Relaxed point defects in CaAlSnN3 (Pmc21)

Each is one defect in a periodic cell, named by the atoms that it adds and removes. Nearby atoms may have rearranged, and its site needn't be the most stable one. Unless it was free, the lattice is the bulk crystal's, which may come from another functional.

Ca in place of one N atom (Al16Ca17N47Sn16, charge +2, atomic moments summing to 0.7 μB), loosely relaxed in r2SCAN:
96
Lattice="0 12.0127 0 -10.5519 6.0064 0 0 6.0064 10.6971" pbc="T T T"
Ca -5.271 4.82 0
Sn -3.321 2.005 0.133
Al -1.619 5.016 0.117
Sn -7.325 7.841 0.08
Sn -3.231 7.835 0.081
Al -8.838 11.026 0.133
Al -1.708 11.02 0.133
Sn -7.235 14.026 0.131
Al -8.932 17.032 0.117
Ca -5.278 9.239 1.156
N -2.03 5.317 1.95
N -8.725 11.32 1.99
N -1.818 11.317 1.99
N -8.526 17.333 1.952
N -7.292 8.153 2.173
N -3.262 8.156 2.174
N -7.47 14.076 2.191
N -3.088 14.067 2.193
N -5.275 4.607 2.444
N -10.484 7.727 2.489
N -0.072 7.718 2.487
Ca -0.053 4.098 2.675
Ca -5.28 13.167 2.688
Ca -10.496 16.1 2.675
Sn -3.333 4.018 2.813
Ca -5.277 6.865 2.836
Al -8.809 6.997 2.792
Al -1.748 6.994 2.791
Al -8.951 12.997 2.811
Al -1.6 12.996 2.811
Sn -7.218 16.037 2.812
Sn -7.273 10.246 2.894
Sn -3.279 10.25 2.891
N -2.042 6.699 4.628
N -8.517 18.717 4.63
N -8.61 12.744 4.659
N -1.942 12.738 4.659
N -3.079 9.949 4.918
N -7.47 9.953 4.921
N -7.394 15.917 4.875
N -3.151 15.908 4.875
N -5.279 13.215 5.119
N -0.03 4.336 5.165
N -5.279 7.256 5.215
N -10.516 16.343 5.168
Ca -0.051 7.927 5.306
Ca -10.509 19.944 5.305
Ca -5.272 16.88 5.427
Al -1.712 5.034 5.478
Sn -7.214 7.982 5.467
Sn -3.344 7.979 5.464
Ca -5.274 10.871 5.451
Al -8.921 11.076 5.498
Al -1.626 11.071 5.497
Sn -7.206 13.942 5.483
Sn -3.349 13.934 5.481
Al -8.837 17.05 5.478
N -2.003 5.263 7.331
N -8.591 11.307 7.332
N -1.955 11.298 7.332
N -8.542 17.283 7.331
N -3.114 8.102 7.517
N -7.444 20.123 7.519
N -7.418 14.069 7.563
N -3.138 14.06 7.561
N -0.044 7.674 7.809
N -5.272 16.83 7.843
N -10.513 19.685 7.808
N -5.272 10.72 7.857
Ca -5.279 19.281 7.864
Ca -10.537 16.082 7.964
Ca -0.005 16.082 7.966
Al -1.714 6.944 8.137
Sn -7.23 10.066 8.146
Sn -3.316 10.058 8.146
Al -8.93 12.967 8.118
Al -1.626 12.961 8.116
Ca -5.278 13.075 8.06
Al -8.842 18.961 8.138
Sn -7.196 16.035 8.155
Sn -3.349 16.027 8.153
N -8.711 12.703 9.976
N -1.848 12.696 9.974
N -8.485 18.689 9.985
N -2.072 18.681 9.983
N -3.066 9.947 10.195
Ca -5.266 17.328 10.169
N -7.478 21.972 10.196
N -7.274 15.913 10.273
N -3.269 15.904 10.271
N -5.278 13.231 10.528
N -10.5 16.301 10.48
N -0.046 16.296 10.481
N -5.279 19.526 10.452
Ca -0.086 7.914 10.662
Ca -10.476 19.921 10.663

Ca in place of one N atom (Al16Ca17N47Sn16, charge +4, atomic moments summing to 0.3 μB), loosely relaxed in r2SCAN:
96
Lattice="0 12.0127 0 -10.5519 6.0064 0 0 6.0064 10.6971" pbc="T T T"
Sn -7.117 7.977 0.024
Sn -3.434 13.976 0.024
Al -1.747 5.055 0.116
Sn -3.321 8.024 0.052
Al -8.796 11.068 0.114
Al -1.669 11.085 0.115
Sn -7.241 14.045 0.052
Al -8.878 17.103 0.112
N -2.146 5.288 1.946
N -8.394 11.307 1.942
N -1.885 11.311 2.028
N -8.663 17.339 2.025
N -7.116 8.131 2.113
N -2.976 8.169 2.099
N -3.42 14.125 2.112
N -7.6 14.201 2.097
Ca -10.531 15.538 2.19
N -5.353 4.792 2.447
N -0.003 7.314 2.405
N -5.185 10.82 2.455
Ca -5.028 7.1 2.638
Ca -10.544 10.486 2.586
Ca -5.539 13.129 2.629
Sn -3.458 4.055 2.808
Al -8.24 6.941 2.791
Al -1.741 6.91 2.791
Sn -3.33 10.038 2.815
Sn -7.081 10.074 2.805
Al -8.815 12.923 2.79
Al -2.353 12.901 2.806
Sn -7.222 16.068 2.814
Ca -0.003 11.915 3.462
N -2.023 6.76 4.642
N -8.53 12.774 4.64
N -1.946 12.779 4.601
N -8.613 18.797 4.599
N -7.415 9.962 4.839
N -3.125 15.958 4.841
N -3.136 9.937 4.869
N -7.409 15.958 4.868
N -5.297 7.284 5.082
N -10.547 10.422 5.093
N -5.26 13.298 5.076
N -10.548 16.387 5.115
Ca -0.003 7.907 5.348
Ca -5.269 10.953 5.348
Ca -5.272 16.953 5.356
Al -1.686 5.09 5.464
Sn -7.173 8.025 5.477
Sn -3.385 7.973 5.505
Al -1.732 11.018 5.517
Al -8.858 11.101 5.461
Sn -7.171 13.991 5.501
Sn -3.382 14.026 5.482
Al -8.815 17.036 5.515
Ca -0.004 14.163 5.558
N -1.942 5.316 7.323
N -8.603 11.333 7.32
N -1.996 11.306 7.313
N -8.549 17.321 7.312
N -7.394 14.102 7.548
N -3.1 14.144 7.51
N -7.46 20.161 7.505
N -3.165 8.084 7.553
N -5.279 10.787 7.779
N -5.263 16.797 7.784
N -0.003 7.76 7.892
N -0.004 13.69 7.886
Ca -5.228 13.129 8.017
Ca -10.546 16.2 8.028
Ca -5.336 19.138 8.019
Al -1.691 6.993 8.146
Sn -7.201 10.12 8.125
Sn -3.379 10.063 8.125
Al -8.863 13.007 8.145
Al -1.716 12.979 8.124
Sn -7.166 16.078 8.125
Sn -3.345 16.119 8.13
Al -8.84 18.993 8.123
Ca -10.545 22.166 8.102
N -2.048 12.702 9.946
N -8.508 18.718 9.944
N -1.961 6.761 10.03
N -8.592 12.779 10.026
N -3.128 9.917 10.168
N -7.428 10.011 10.188
N -7.411 15.934 10.169
N -3.119 16.004 10.193
Ca -0.003 8.05 10.444
N -5.215 13.277 10.436
N -5.344 19.293 10.446
Ca -0.005 13.697 10.476
N -10.546 16.451 10.595
N -10.547 22.289 10.575
Ca -5.254 10.935 10.672
Ca -5.288 16.949 10.675

Ca in place of one Al atom (Al15Ca17N48Sn16, charge -1), loosely relaxed in r2SCAN:
96
Lattice="0 12.0127 0 -10.5519 6.0064 0 0 6.0064 10.6971" pbc="T T T"
Ca -5.12 10.959 0.049
Sn -3.372 1.988 0.1
Ca -5.326 4.883 0.112
Al -1.787 4.974 0.083
Sn -7.121 7.938 0.111
Sn -3.338 7.911 0.103
Al -1.693 11.049 0.104
Sn -7.213 14.075 0.132
Al -8.834 17.101 0.109
N -2.009 5.294 1.954
N -1.996 11.285 1.957
N -8.533 17.311 1.975
N -7.406 8.092 2.175
N -3.124 8.081 2.164
N -8.642 11.277 2.203
N -7.435 14.122 2.208
N -3.127 14.091 2.163
N 0.001 1.615 2.526
N -5.273 4.749 2.549
N -0.016 7.733 2.507
N -5.252 10.777 2.492
Ca -0.037 4.035 2.621
Ca -5.295 13.139 2.649
Ca -5.26 7.116 2.655
Ca -10.535 16.161 2.661
Sn -3.343 4.036 2.807
Al -8.844 6.963 2.81
Al -1.682 6.963 2.79
Sn -3.342 10.034 2.798
Sn -7.187 10.063 2.807
Al -8.891 12.991 2.844
Al -1.701 12.954 2.797
Sn -7.205 16.07 2.857
N -1.993 6.707 4.642
N -2.013 12.713 4.643
N -8.597 12.793 4.702
N -8.544 18.739 4.671
N -3.096 9.911 4.847
N -7.387 9.954 4.872
N -3.095 15.912 4.858
N -7.412 15.971 4.915
N -5.263 7.277 5.08
N -10.534 10.338 5.14
N -5.285 13.281 5.079
N -10.537 16.372 5.174
Ca -0.023 7.939 5.298
Ca -5.248 10.924 5.291
Ca -0.01 13.925 5.262
Ca -5.235 16.938 5.29
Sn -7.17 7.991 5.449
Al -8.856 11.075 5.448
Al -1.661 5.037 5.464
Sn -3.355 7.956 5.466
Al -1.679 11.055 5.481
Sn -7.187 13.987 5.482
Sn -3.373 13.955 5.473
Al -8.864 17.085 5.542
N -1.967 5.259 7.312
N -8.552 11.296 7.312
N -2.003 11.271 7.323
N -8.579 17.292 7.429
N -3.136 8.08 7.524
N -7.396 14.091 7.528
N -3.171 14.055 7.535
N -7.403 20.116 7.49
N -5.281 10.756 7.696
N -0.043 13.706 7.705
N -5.213 16.816 7.69
N -0.007 7.608 7.786
Ca -10.525 22.119 7.942
Ca -0.05 10.003 7.991
Ca -5.29 19.134 8.039
Al -1.696 6.937 8.126
Sn -7.178 10.064 8.122
Sn -3.395 10.052 8.137
Al -8.858 12.969 8.127
Al -1.679 12.951 8.121
Ca -5.29 13.071 8.066
Sn -3.346 16.037 8.113
Sn -7.095 16.056 8.111
Al -8.897 19.063 8.107
N -8.679 19.128 9.93
N -1.95 12.699 9.982
N -8.533 12.762 9.983
N -2.072 18.704 9.967
N -7.007 15.845 10.142
N -7.379 10.027 10.185
N -3.317 9.957 10.198
N -3.08 15.878 10.172
N -0.323 9.999 10.38
N -5.224 13.153 10.533
N -5.308 19.304 10.508
N -10.534 22.442 10.492
Ca -0.038 7.764 10.671
Ca -0.066 14.045 10.687
Ca -8.901 17.028 10.668

Ca in place of one Sn atom (Al16Ca17N48Sn15, charge -2), loosely relaxed in r2SCAN:
96
Lattice="0 12.0127 0 -10.5519 6.0064 0 0 6.0064 10.6971" pbc="T T T"
Ca -5.271 4.86 0.005
Ca -0.001 7.899 0.02
Ca -5.255 10.903 0.034
Al -1.647 5.04 0.106
Ca -7.232 7.918 0.114
Sn -3.305 7.908 0.098
Al -1.698 11.021 0.126
Al -8.822 11.104 0.097
Sn -7.208 13.992 0.088
Sn -3.355 13.953 0.091
Al -8.93 17.061 0.096
N -1.974 5.282 1.966
N -8.545 11.324 1.976
N -1.996 11.299 1.976
N -8.574 17.311 1.969
N -3.086 8.097 2.175
N -7.431 14.113 2.153
N -3.132 14.082 2.156
N -7.369 8.074 2.427
N -0.007 1.674 2.497
N -5.267 4.722 2.48
N -5.256 10.811 2.496
N -10.545 13.676 2.52
Ca -5.255 7.107 2.597
Ca -10.51 10.1 2.585
Ca -0.004 10.098 2.605
Ca -5.297 13.154 2.661
Sn -3.337 4.032 2.79
Al -8.853 6.982 2.828
Al -1.678 6.957 2.805
Sn -7.18 10.047 2.787
Sn -3.357 10.048 2.797
Al -8.851 12.98 2.806
Al -1.687 12.967 2.795
Sn -7.211 16.069 2.794
N -2.007 12.724 4.648
N -2 6.718 4.653
N -8.549 12.765 4.655
N -8.632 18.737 4.695
N -3.135 9.924 4.864
N -7.387 9.992 4.876
N -3.105 15.922 4.85
N -7.438 15.95 4.855
N -5.284 7.225 5.115
N -0.008 10.334 5.135
N -10.538 10.366 5.089
N -5.289 13.307 5.098
Ca -0.007 7.93 5.266
Ca -5.271 10.951 5.328
Ca -0.023 13.962 5.279
Ca -5.276 16.892 5.307
Sn -7.203 7.987 5.375
Al -8.86 11.074 5.448
Al -1.664 5.044 5.462
Sn -3.383 7.954 5.459
Al -1.68 11.048 5.468
Sn -7.203 13.997 5.519
Sn -3.37 13.965 5.484
Al -8.887 17.066 5.489
N -1.963 5.255 7.32
N -8.591 11.288 7.288
N -1.968 11.274 7.324
N -8.574 17.296 7.333
N -3.176 8.062 7.528
N -3.134 14.067 7.538
N -7.425 20.114 7.472
N -7.447 14.096 7.573
N -0.053 7.701 7.721
N -0.005 13.708 7.749
N -5.259 16.745 7.725
N -5.271 10.774 7.779
Ca -10.53 16.08 7.991
Ca -5.327 19.095 7.979
Ca -10.533 22.106 8.038
Al -1.696 6.954 8.113
Sn -3.363 10.044 8.127
Sn -7.203 10.066 8.107
Al -8.945 12.948 8.146
Al -1.654 12.962 8.132
Ca -5.29 13.126 8.115
Sn -3.36 16.045 8.141
Al -8.878 19.001 8.103
Sn -7.19 16.081 8.204
N -8.81 12.642 9.93
N -1.88 12.717 9.984
N -1.987 18.706 9.976
N -8.622 18.82 9.974
N -7.439 9.945 10.172
N -3.098 9.915 10.186
N -3.127 15.909 10.195
N -7.348 16.134 10.213
N -5.122 13.128 10.495
N -10.512 16.345 10.517
N -5.282 19.281 10.451
N -0.044 16.243 10.584
Ca -0.012 7.906 10.663

Ca in place of one Sn atom (Al16Ca17N48Sn15, charge -1, atomic moments summing to 0.7 μB), loosely relaxed in r2SCAN:
96
Lattice="0 12.0127 0 -10.5519 6.0064 0 0 6.0064 10.6971" pbc="T T T"
Ca -5.238 4.864 0.008
Ca -5.256 10.898 0.034
Al -1.643 5.046 0.111
Ca -7.267 7.913 0.084
Sn -3.321 7.901 0.097
Al -1.72 11.045 0.122
Al -8.831 11.111 0.108
Sn -7.206 13.987 0.097
Sn -3.374 13.963 0.099
Al -8.887 17 0.129
N -1.965 5.283 1.968
N -8.553 11.333 1.984
N -1.983 11.286 1.974
N -8.556 17.313 1.964
N -3.102 8.089 2.172
N -7.426 14.119 2.159
N -3.136 14.081 2.16
N -7.385 8.081 2.376
N -0.009 1.664 2.488
N -5.262 4.723 2.478
N -5.256 10.803 2.493
N -10.548 13.709 2.514
Ca -5.271 7.108 2.597
Ca -10.51 10.101 2.609
Ca -5.297 13.142 2.676
Ca -10.55 16.127 2.667
Sn -3.331 4.035 2.79
Al -8.851 6.989 2.826
Al -1.68 6.965 2.798
Sn -7.185 10.048 2.779
Sn -3.356 10.042 2.792
Al -8.855 12.993 2.805
Al -1.694 12.963 2.794
Sn -7.194 16.067 2.807
N -1.995 6.718 4.648
N -2.005 12.717 4.646
N -8.557 12.771 4.661
N -8.622 18.731 4.688
N -3.105 15.92 4.848
N -3.129 9.921 4.857
N -7.388 9.982 4.868
N -7.432 15.947 4.866
N -5.285 7.232 5.116
N -10.537 10.364 5.116
N -5.287 13.306 5.117
N -0.003 10.331 5.154
Ca -0.017 7.927 5.263
Ca -5.267 10.945 5.321
Ca -0.021 13.949 5.28
Ca -5.267 16.9 5.313
Sn -7.203 7.983 5.386
Al -8.851 11.07 5.441
Al -1.671 5.045 5.46
Sn -3.38 7.952 5.453
Al -1.683 11.045 5.474
Sn -7.2 13.993 5.523
Sn -3.361 13.965 5.481
Al -8.878 17.066 5.498
N -1.973 5.259 7.319
N -8.566 11.28 7.285
N -1.968 11.275 7.327
N -8.571 17.296 7.341
N -3.165 8.065 7.521
N -3.121 14.071 7.535
N -7.421 20.101 7.48
N -7.441 14.087 7.597
N -5.259 16.734 7.734
N -0.049 7.674 7.768
N -5.266 10.768 7.78
N -0.002 13.705 7.758
Ca -10.533 16.091 7.991
Ca -5.314 19.087 7.976
Ca -10.537 22.1 7.96
Al -1.718 6.944 8.124
Sn -7.184 10.045 8.098
Sn -3.356 10.041 8.128
Al -8.928 12.945 8.077
Al -1.654 12.962 8.135
Ca -5.257 13.122 8.089
Sn -3.356 16.041 8.143
Al -8.878 18.998 8.113
Sn -7.188 16.087 8.212
N -8.878 12.592 9.903
N -1.881 12.725 9.99
N -2.004 18.721 9.984
N -8.635 18.83 9.989
N -3.089 9.916 10.186
N -7.416 9.951 10.171
N -3.115 15.904 10.198
N -7.362 16.123 10.224
N -5.29 19.279 10.447
N -5.155 13.142 10.483
N -10.513 16.34 10.514
N -0.031 16.328 10.506
Ca -0.071 7.952 10.696
Ca -0.01 13.942 10.693

Al in place of one N atom (Al17Ca16N47Sn16, charge +2), loosely relaxed in r2SCAN:
96
Lattice="0 12.0127 0 -10.5519 6.0064 0 0 6.0064 10.6971" pbc="T T T"
Ca -0.077 8.202 0.017
Ca -5.272 10.897 0.042
Sn -3.338 1.987 0.148
Ca -5.289 4.869 0.065
Sn -7.135 7.91 0.115
Sn -3.374 7.95 0.111
Al -1.709 11.102 0.135
Al -1.627 5.102 0.154
Sn -7.164 13.978 0.183
Al -8.861 17.075 0.154
Al -9.386 11.715 0.961
N -1.827 5.29 2.018
N -2.041 11.338 1.972
N -8.537 17.272 2.014
N -7.392 8.029 2.168
N -3.175 8.057 2.163
N -7.445 14.086 2.246
N -3.115 14.14 2.196
N -5.251 4.79 2.53
N -10.526 7.611 2.535
N -5.278 10.712 2.488
Ca -5.285 7.169 2.724
N -0.166 8.062 2.715
Sn -7.304 10.095 2.674
Ca -5.233 13.069 2.683
Sn -3.302 4.092 2.803
Al -8.812 6.938 2.838
Al -1.712 7.03 2.839
Sn -3.351 10.027 2.78
Ca -0.04 10.359 2.799
Al -1.706 12.991 2.813
Ca -10.545 9.948 2.9
Al -9.079 13.253 2.86
Sn -7.173 16.07 2.876
N -8.665 12.703 4.602
N -2.032 6.689 4.666
N -1.981 12.749 4.661
N -8.533 18.666 4.738
N -7.481 9.902 4.808
N -3.091 9.926 4.841
N -3.106 15.923 4.857
N -7.404 15.901 4.98
N -5.253 13.18 5.101
N -0.018 4.282 5.233
N -5.266 7.323 5.181
Ca -0.071 7.93 5.296
Ca -5.305 10.803 5.251
Ca -5.192 16.984 5.26
N -0.019 10.392 5.36
Sn -7.183 13.848 5.389
Ca -10.548 19.861 5.385
Al -1.694 5.038 5.509
Sn -7.194 7.985 5.483
Sn -3.338 7.986 5.493
Al -8.879 11.022 5.472
Al -1.75 11.101 5.505
Sn -3.368 13.969 5.472
Al -8.859 17.027 5.608
N -8.55 11.254 7.316
N -1.966 5.305 7.35
N -2.081 11.347 7.35
N -7.339 13.933 7.446
N -3.049 8.12 7.545
N -3.122 14.098 7.539
N -7.42 20.036 7.576
Ca -0.222 9.956 7.746
N -5.175 16.836 7.668
N -8.617 17.131 7.656
N -5.298 10.634 7.778
N -10.508 13.654 7.859
Sn -6.92 15.86 7.901
N -10.54 19.695 7.87
Ca -5.204 12.959 7.972
Ca -5.215 19.162 8.009
Ca -10.547 22.146 7.955
Al -8.833 12.922 8.147
Sn -3.315 16.057 8.144
Al -1.651 6.959 8.174
Sn -7.213 10.01 8.166
Sn -3.38 10.051 8.185
Al -1.681 12.987 8.185
Al -8.881 19.031 8.178
Al -8.735 16.822 9.575
N -1.976 6.772 10.022
N -8.529 12.715 10.001
N -7.262 15.814 9.97
N -1.896 12.779 10.052
N -8.592 18.654 10.134
N -3.05 9.969 10.243
N -3.134 15.936 10.208
N -7.458 21.903 10.227
N -5.241 13.185 10.417
N -10.326 16.485 10.535
N -0.012 16.474 10.478
N -5.269 19.279 10.504
Ca -10.499 13.879 10.683

Al in place of one N atom (Al17Ca16N47Sn16, charge +4), relaxed in r2SCAN:
96
Lattice="0 12.0127 0 -10.5519 6.0064 0 0 6.0064 10.6971" pbc="T T T"
Ca -5.376 4.914 0.049
Al -1.831 4.889 0.13
Al -8.764 5.151 0.189
Sn -3.223 7.916 0.168
Sn -7.084 8.033 0.207
Al -1.725 11.162 0.172
Sn -7.269 13.958 0.177
Sn -3.477 13.975 0.16
Al -10.433 12.318 0.517
N -1.985 5.151 1.973
N -1.963 11.272 2.024
N -10.451 13.208 2.134
N -8.538 17.289 2.061
N -7.421 8.129 2.245
N -2.994 8.072 2.209
N -3.171 14.029 2.201
N -7.42 14.102 2.242
N -5.263 10.668 2.424
N -5.266 4.768 2.52
N -10.544 7.65 2.537
Ca -5.236 7.172 2.705
Ca -10.509 9.983 2.668
Sn -7.301 10.197 2.737
Ca -5.277 13.018 2.701
Ca -10.543 16.143 2.68
Sn -3.386 3.961 2.836
Al -1.694 6.825 2.778
Sn -3.345 10.037 2.828
Al -1.687 12.95 2.841
Al -8.845 6.962 2.878
Al -8.766 13.008 2.881
Sn -7.165 16.089 2.916
N -1.932 6.719 4.615
N -1.933 12.71 4.7
N -8.57 12.76 4.669
N -7.411 9.9 4.843
N -8.594 18.696 4.778
N -3.11 9.936 4.88
N -3.082 15.858 4.876
N -7.379 15.963 5.003
N -5.251 13.208 5.129
N -5.24 7.272 5.166
N -10.515 10.423 5.192
Ca -5.292 10.846 5.344
Ca -0.004 13.992 5.322
N -10.539 16.212 5.29
Ca -5.169 16.945 5.343
Al -1.701 5.036 5.433
Sn -3.312 7.967 5.446
Sn -7.171 7.958 5.477
Al -8.781 11.044 5.454
Al -1.673 11.036 5.505
Ca -10.541 13.747 5.517
Sn -3.343 13.897 5.526
Sn -7.133 13.951 5.479
Al -8.892 17.017 5.584
N -2.049 5.323 7.269
N -8.434 11.327 7.292
N -1.949 11.282 7.386
N -3.036 8.126 7.492
N -7.381 14.068 7.513
N -3.125 13.997 7.611
N -7.403 20.01 7.579
Ca -10.515 10.425 7.736
Ca -0.139 9.854 7.824
N -5.3 10.702 7.817
N -0.009 13.863 7.826
N -5.161 16.781 7.787
N -8.691 17.183 7.752
N -10.517 13.504 7.972
Sn -7.001 15.986 8.04
Ca -5.193 19.126 8.007
Sn -7.2 9.985 8.149
Sn -3.391 10.052 8.111
Ca -5.283 13.033 8.068
Sn -3.275 15.991 8.129
Al -8.934 19.056 8.136
Al -1.735 6.934 8.19
Al -8.752 12.943 8.208
Al -1.608 12.947 8.162
Al -8.815 16.934 9.909
N -8.354 12.765 10.033
N -2.143 18.765 10.01
Ca -0.086 14.677 10.108
N -7.285 15.96 10.128
N -3.232 9.917 10.181
N -1.62 12.715 10.167
N -2.912 15.843 10.174
N -8.889 18.823 10.153
N -7.527 21.884 10.206
N -5.155 13.275 10.536
N -5.39 19.23 10.486
N -10.517 22.833 10.514
N -10.481 16.508 10.647
Ca -10.522 13.649 10.676
Ca -5.136 16.877 10.691

Al in place of one N atom (Al17Ca16N47Sn16, charge +6), relaxed in r2SCAN:
96
Lattice="0 12.0127 0 -10.5519 6.0064 0 0 6.0064 10.6971" pbc="T T T"
Ca -5.374 4.861 0.008
N -10.466 10.512 0.003
Al -1.831 4.893 0.145
Sn -3.216 7.917 0.149
Sn -7.065 8.016 0.121
Al -8.759 5.156 0.194
Al -1.757 11.166 0.159
Sn -7.277 13.971 0.158
Sn -3.464 13.982 0.166
Al -10.45 12.344 0.503
N -1.988 5.169 1.983
N -2.039 11.306 2.001
N -10.492 13.269 2.103
N -8.498 17.307 2.055
N -7.435 8.053 2.185
N -3.023 8.076 2.199
N -3.157 14.045 2.199
N -7.434 14.138 2.22
N -5.239 10.738 2.377
N 0 1.603 2.547
N -5.255 4.7 2.484
Ca -5.166 7.023 2.636
Ca -0.01 10.282 2.642
Ca -0.001 3.937 2.665
Ca -5.277 13.086 2.703
Sn -3.372 3.959 2.845
Al -1.709 6.844 2.78
Sn -3.312 10.019 2.844
Al -1.719 12.962 2.849
Al -8.869 6.928 2.9
Sn -6.935 9.842 2.911
Al -8.877 13.291 2.911
Sn -7.151 16.104 2.931
N -1.935 6.729 4.613
N -8.559 12.741 4.595
N -1.949 12.702 4.698
N -8.605 18.683 4.786
N -7.397 9.878 4.878
N -3.137 9.938 4.882
N -3.082 15.858 4.881
N -7.385 15.953 5.009
N -5.254 7.272 5.086
N -5.252 13.216 5.127
N -10.514 10.408 5.152
N -0.001 10.203 5.279
Ca -0.023 13.97 5.337
Al -1.699 5.038 5.418
Sn -3.33 7.961 5.44
Al -8.804 11.054 5.42
Ca -5.159 16.934 5.372
Ca -0.011 7.758 5.538
Sn -7.169 7.875 5.542
Ca -5.249 10.898 5.457
Al -1.682 11.035 5.512
Sn -7.13 13.942 5.485
Sn -3.341 13.9 5.533
Al -8.908 16.999 5.601
N -8.428 11.338 7.245
N -2.036 5.319 7.252
N -1.955 11.287 7.385
N -3.044 8.126 7.478
N -7.38 14.072 7.519
N -3.125 13.997 7.613
N -7.399 20.011 7.605
Ca -10.511 10.411 7.706
N -8.7 17.186 7.745
Ca -0.153 9.855 7.842
N -0.01 13.875 7.832
N -5.159 16.798 7.819
N -5.3 10.705 7.867
N -10.524 13.503 7.967
Sn -7.005 16.001 8.035
Sn -7.213 10.003 8.146
Sn -3.379 10.048 8.122
Ca -5.269 13.045 8.088
Sn -3.263 15.992 8.113
Al -8.947 19.056 8.15
Ca -5.173 19.143 8.056
Al -1.743 6.93 8.174
Al -8.762 12.945 8.189
Al -1.605 12.951 8.168
Al -8.823 16.934 9.917
N -8.367 12.755 10.011
N -2.174 18.752 9.984
Ca -0.082 14.711 10.121
N -3.208 9.911 10.181
N -1.612 12.716 10.168
N -2.906 15.835 10.156
N -7.283 15.973 10.152
N -8.887 18.819 10.162
N -7.568 21.883 10.183
N -5.391 19.26 10.51
N -5.148 13.24 10.561
Ca -5.11 16.911 10.628
N -10.53 22.86 10.603
Ca -10.54 13.611 10.663

Al in place of one N atom (Al17Ca16N47Sn16, charge -2), loosely relaxed in r2SCAN:
96
Lattice="0 12.0127 0 -10.5519 6.0064 0 0 6.0064 10.6971" pbc="T T T"
Al -1.659 5.024 0.087
Sn -7.198 7.986 0.133
Sn -3.368 7.971 0.133
Al -8.898 11.045 0.125
Al -1.648 11.029 0.13
Sn -7.147 13.936 0.134
Sn -3.423 13.909 0.145
Al -8.889 17.053 0.083
N -8.642 17.307 1.946
N -1.895 5.272 1.95
N -1.782 11.232 1.993
N -8.753 11.255 1.987
N -7.497 8.048 2.175
N -3.069 8.017 2.176
N -7.482 14.144 2.176
N -3.085 14.119 2.187
Al -5.245 11.383 2.277
N -0.02 1.69 2.52
N -5.267 4.686 2.474
N -10.547 13.701 2.518
Ca -5.286 7.182 2.645
Ca 0 4.039 2.711
Ca -10.521 16.05 2.709
Sn -3.268 4.089 2.772
Al -1.65 6.941 2.782
Al -8.907 6.96 2.781
Sn -3.289 10.038 2.775
Sn -7.237 10.072 2.761
Al -8.884 12.937 2.796
Al -1.674 12.92 2.8
Sn -7.27 16.122 2.768
Ca -5.287 13.889 3.065
N -1.995 6.654 4.627
N -8.562 18.689 4.625
N -8.612 12.716 4.674
N -1.95 12.695 4.678
N -7.413 15.909 4.838
N -3.124 15.889 4.842
N -7.501 9.894 4.878
N -3.024 9.861 4.888
N -5.283 7.231 5.137
N -0.014 4.293 5.205
N -10.519 16.311 5.205
Ca -0.046 7.891 5.313
Ca -5.264 10.928 5.271
Ca -5.267 16.878 5.296
Ca -10.526 19.898 5.314
Sn -3.334 7.936 5.443
Sn -7.225 7.963 5.434
N -5.284 13.363 5.409
Al -1.688 5.013 5.481
Al -8.881 11.026 5.5
Al -1.659 11.009 5.506
Sn -7.262 13.945 5.524
Sn -3.301 13.927 5.525
Al -8.851 17.043 5.478
N -1.987 5.263 7.316
N -8.551 17.296 7.313
N -8.567 11.276 7.354
N -1.974 11.253 7.359
N -3.12 8.043 7.509
N -7.454 20.086 7.5
N -3.088 14.049 7.562
N -7.482 14.073 7.56
N -5.269 16.713 7.737
N -0.027 7.637 7.823
N -5.267 10.736 7.811
Ca -5.293 19.135 7.805
N -10.543 19.647 7.824
Ca -5.286 13.092 7.992
Ca -10.534 16.057 7.965
Ca -10.547 22.062 7.963
Sn -7.215 16.031 8.12
Sn -3.327 16.014 8.121
Al -1.704 6.93 8.163
Sn -7.184 10.019 8.155
Sn -3.357 9.996 8.16
Al -8.906 12.939 8.179
Al -1.658 12.923 8.18
Al -8.858 18.958 8.158
N -1.973 12.732 10.024
N -8.596 12.752 10.023
N -8.561 18.734 10.012
N -2.001 18.715 10.018
N -5.286 19.531 10.069
N -3.104 9.893 10.223
N -7.438 15.943 10.162
N -3.105 15.923 10.164
N -7.436 21.935 10.217
Ca -5.271 17.051 10.27
N 0.001 10.314 10.403
N -10.54 22.323 10.404
N -5.286 13.222 10.49
Ca -0.041 7.93 10.684
Ca -5.266 10.856 10.664
Ca -10.536 19.938 10.682
